Relaxed structures: P213 CoSi(110) on P63/mmc Ru(10-10)

3 cells of CoSi(110) on 7 of Ru(10-10), with [001] along [0001]; the film is strained by +1.8% and −2.5% in the plane and +0.5% along its normal. The learned potential PET-MAD placed the film on the substrate, for up to three pairs of terminations. DFT then relaxed up to 6 Å on each side of the interface, with the rest of the substrate held and the rest of the film rigid, and the same atoms of each slab alone.

The interface (48 Co, 70 Ru and 48 Si atoms), relaxed in r2SCAN+rVV10:
166
Lattice="0 4.2669 0 -18.8941 0 0 0 0 38.4" pbc="T T F"
Ru -16.194 3.196 7.636
Ru -13.495 3.196 7.636
Ru -10.796 3.196 7.636
Ru -8.097 3.196 7.636
Ru -5.397 3.196 7.636
Ru -2.698 3.196 7.636
Ru 0.001 3.196 7.636
Ru -17.543 1.063 8.298
Ru -14.843 1.063 8.298
Ru -12.144 1.063 8.298
Ru -9.445 1.063 8.298
Ru -6.746 1.063 8.298
Ru -4.047 1.063 8.298
Ru -1.348 1.063 8.298
Ru -17.545 3.199 9.821
Ru -14.846 3.199 9.821
Ru -12.147 3.199 9.821
Ru -9.448 3.199 9.821
Ru -6.749 3.199 9.821
Ru -4.05 3.199 9.821
Ru -1.35 3.199 9.821
Ru -16.195 1.065 10.591
Ru -13.496 1.065 10.591
Ru -10.797 1.065 10.591
Ru -8.098 1.065 10.591
Ru -5.399 1.065 10.591
Ru -2.699 1.065 10.591
Ru 0 1.065 10.591
Ru -16.196 3.2 12.175
Ru -13.497 3.2 12.175
Ru -10.798 3.2 12.175
Ru -8.098 3.2 12.175
Ru -5.399 3.2 12.175
Ru -2.7 3.2 12.175
Ru -0.001 3.2 12.175
Ru -12.156 1.066 12.933
Ru -6.756 1.069 12.905
Ru -4.048 1.069 12.933
Ru -1.344 1.071 12.932
Ru -17.549 1.071 12.952
Ru -14.834 1.069 12.962
Ru -9.454 1.065 12.956
Ru -17.541 3.206 14.547
Ru -14.829 3.198 14.53
Ru -12.142 3.199 14.495
Ru -9.454 3.195 14.515
Ru -6.761 3.204 14.465
Ru -4.063 3.203 14.515
Ru -1.347 3.206 14.535
Ru -5.439 1.065 15.186
Ru -2.698 1.059 15.248
Ru -16.201 1.05 15.288
Ru -13.473 1.058 15.309
Ru -10.802 1.065 15.277
Ru -8.069 1.071 15.254
Ru -0.026 1.067 15.264
Ru -16.143 3.182 16.821
Ru -13.446 3.197 16.813
Ru -10.834 3.183 16.757
Ru -8.06 3.214 16.772
Ru -5.482 3.204 16.765
Ru -2.692 3.217 16.845
Ru -0.036 3.228 16.846
Ru -4.1 1.127 17.372
Ru -9.402 1.061 17.524
Ru -17.567 1.159 17.498
Ru -14.816 1.002 17.646
Ru -6.748 1.069 17.716
Ru -1.396 1.068 17.674
Ru -12.157 1.101 17.904
Si -4.25 3.69 18.89
Si -16.902 3.838 19.006
Si -10.594 3.813 19.009
Si -14.225 3.054 19.103
Si -1.455 3.135 19.102
Si -7.962 2.953 19.16
Co -3.32 1.793 19.52
Co -16.156 1.826 19.579
Co -10.005 1.77 19.666
Co -13.823 0.83 20.084
Co -7.496 0.779 20.072
Co -1.098 0.847 20.186
Co -5.859 2.938 20.268
Co -12.226 2.983 20.325
Co -18.417 2.98 20.398
Si -11.678 0.873 20.942
Si -5.3 0.863 20.868
Si -17.87 0.904 21.001
Co -3.407 3.857 21.03
Co -15.988 3.887 21.09
Co -9.714 3.872 21.102
Si -15.294 1.701 21.63
Si -8.985 1.678 21.623
Si -2.686 1.664 21.636
Si -13.755 3.81 21.947
Si -7.446 3.787 21.933
Si -1.146 3.788 21.968
Co -13.098 1.721 22.549
Co -6.778 1.705 22.518
Si -4.904 3 22.523
Co -0.489 1.72 22.581
Si -17.492 3.016 22.582
Si -11.209 3.002 22.552
Co -16.889 0.839 23.236
Co -10.604 0.827 23.232
Co -4.308 0.821 23.202
Co -15.331 2.977 23.488
Co -9.037 2.967 23.48
Co -2.746 2.975 23.473
Si -14.732 0.874 24.112
Si -8.437 0.867 24.101
Si -2.149 0.869 24.109
Co -12.845 3.858 24.105
Co -6.544 3.855 24.093
Co -0.248 3.858 24.123
Si -18.469 1.681 24.701
Si -12.171 1.681 24.701
Si -5.873 1.681 24.701
Si -16.913 3.813 25.098
Si -10.615 3.813 25.098
Si -4.317 3.813 25.098
Co -16.235 1.725 25.654
Co -9.937 1.725 25.654
Co -3.639 1.725 25.654
Si -14.343 3.004 25.669
Si -8.045 3.004 25.669
Si -1.747 3.004 25.669
Co -13.751 0.831 26.3
Co -7.453 0.831 26.3
Co -1.155 0.831 26.3
Co -18.478 2.959 26.547
Co -12.18 2.959 26.547
Co -5.882 2.959 26.547
Si -17.87 0.871 27.232
Si -11.572 0.871 27.232
Si -5.274 0.871 27.232
Co -16.008 3.858 27.201
Co -9.709 3.858 27.201
Co -3.411 3.858 27.201
Si -15.348 1.673 27.794
Si -9.05 1.673 27.794
Si -2.752 1.673 27.794
Si -13.754 3.815 28.162
Si -7.455 3.815 28.162
Si -1.157 3.815 28.162
Co -13.071 1.73 28.671
Co -6.773 1.73 28.671
Co -0.474 1.73 28.671
Si -17.448 3.012 28.927
Si -11.15 3.012 28.927
Si -4.852 3.012 28.927
Co -16.919 0.845 29.434
Co -10.621 0.845 29.434
Co -4.323 0.845 29.434
Co -15.258 2.946 29.591
Co -8.96 2.946 29.591
Co -2.662 2.946 29.591
Co -12.861 3.878 30.238
Co -6.563 3.878 30.238
Co -0.265 3.878 30.238
Si -14.758 0.846 30.264
Si -8.46 0.846 30.264
Si -2.162 0.846 30.264
Si -18.594 1.722 30.818
Si -12.296 1.722 30.818
Si -5.997 1.722 30.818

The strained slab of P213 CoSi(110) alone (48 Co and 48 Si atoms), relaxed in r2SCAN+rVV10:
96
Lattice="0 4.2669 0 -18.8941 0 0 0 0 25.6" pbc="T T F"
Si -16.802 3.85 6.833
Si -10.504 3.85 6.833
Si -4.206 3.85 6.833
Co -16.229 1.735 7.433
Co -9.93 1.735 7.433
Co -3.632 1.735 7.433
Si -14.322 2.968 7.372
Si -8.023 2.969 7.372
Si -1.725 2.968 7.372
Co -13.837 0.796 8.071
Co -7.539 0.796 8.071
Co -1.241 0.796 8.071
Co -18.464 2.966 8.216
Co -12.166 2.966 8.216
Co -5.868 2.966 8.216
Si -17.95 0.875 8.764
Si -11.651 0.875 8.764
Si -5.353 0.875 8.764
Co -16.025 3.861 8.991
Co -9.727 3.861 8.991
Co -3.429 3.861 8.991
Si -15.335 1.678 9.51
Si -9.037 1.678 9.51
Si -2.739 1.678 9.51
Si -13.747 3.798 9.878
Si -7.449 3.798 9.878
Si -1.151 3.798 9.878
Si -17.518 2.992 10.447
Si -11.22 2.992 10.447
Si -4.923 2.992 10.447
Co -13.091 1.719 10.469
Co -6.793 1.719 10.469
Co -0.495 1.719 10.469
Co -16.913 0.814 11.126
Co -10.615 0.814 11.126
Co -4.317 0.814 11.126
Co -15.346 2.966 11.378
Co -9.048 2.966 11.378
Co -2.75 2.966 11.378
Si -14.755 0.867 12.011
Si -8.457 0.867 12.011
Si -2.159 0.867 12.011
Co -12.861 3.854 12.015
Co -6.563 3.854 12.015
Co -0.265 3.854 12.015
Si -18.483 1.675 12.605
Si -12.185 1.675 12.605
Si -5.887 1.675 12.605
Si -16.928 3.806 13.002
Si -10.63 3.806 13.002
Si -4.332 3.806 13.002
Co -16.249 1.718 13.558
Co -9.951 1.718 13.558
Co -3.653 1.718 13.558
Si -14.357 2.997 13.573
Si -8.059 2.997 13.573
Si -1.761 2.997 13.573
Co -13.765 0.824 14.204
Co -7.467 0.824 14.204
Co -1.169 0.824 14.204
Co -18.492 2.952 14.451
Co -12.194 2.952 14.451
Co -5.896 2.952 14.451
Si -17.884 0.864 15.136
Si -11.586 0.864 15.136
Si -5.288 0.864 15.136
Co -16.022 3.852 15.105
Co -9.724 3.852 15.105
Co -3.426 3.852 15.105
Si -15.362 1.667 15.698
Si -9.064 1.667 15.698
Si -2.766 1.667 15.698
Si -13.768 3.808 16.066
Si -7.47 3.808 16.066
Si -1.172 3.808 16.066
Co -13.085 1.723 16.576
Co -6.787 1.723 16.576
Co -0.489 1.723 16.576
Si -17.462 3.006 16.831
Si -11.164 3.006 16.831
Si -4.866 3.006 16.831
Co -16.933 0.838 17.338
Co -10.635 0.838 17.338
Co -4.337 0.838 17.338
Co -15.273 2.94 17.495
Co -8.975 2.94 17.495
Co -2.677 2.94 17.495
Co -12.875 3.871 18.142
Co -6.577 3.871 18.142
Co -0.279 3.871 18.142
Si -14.772 0.84 18.168
Si -8.474 0.84 18.168
Si -2.176 0.84 18.168
Si -18.608 1.715 18.722
Si -12.31 1.715 18.722
Si -6.012 1.715 18.722
